Relaxed surfaces of LaNaTiO4 (P4/nmm)

Miller indices refer to the conventional cell with roughly a = 3.8 Å, c = 13.0 Å. A slab's termination, or an adsorbate's site, needn't be the most stable one. Unless it was free, the lattice is the bulk crystal's, which may come from another functional.

A (001) slab (2 La, 2 Na, 8 O and 2 Ti atoms), relaxed in r2SCAN:
14
Lattice="3.7563 0 0 0 3.7563 0 0 0 26.5752" pbc="T T F"
O 0.939 0.939 7.916
Na 2.817 2.817 7.895
Ti 0.939 0.939 9.648
O 2.817 0.939 10.123
O 0.939 2.817 10.123
La 2.817 2.817 11.842
O 0.939 0.939 12.36
O 2.817 2.817 14.215
La 0.939 0.939 14.733
O 2.817 0.939 16.452
O 0.939 2.817 16.452
Ti 2.817 2.817 16.927
Na 0.939 0.939 18.68
O 2.817 2.817 18.66
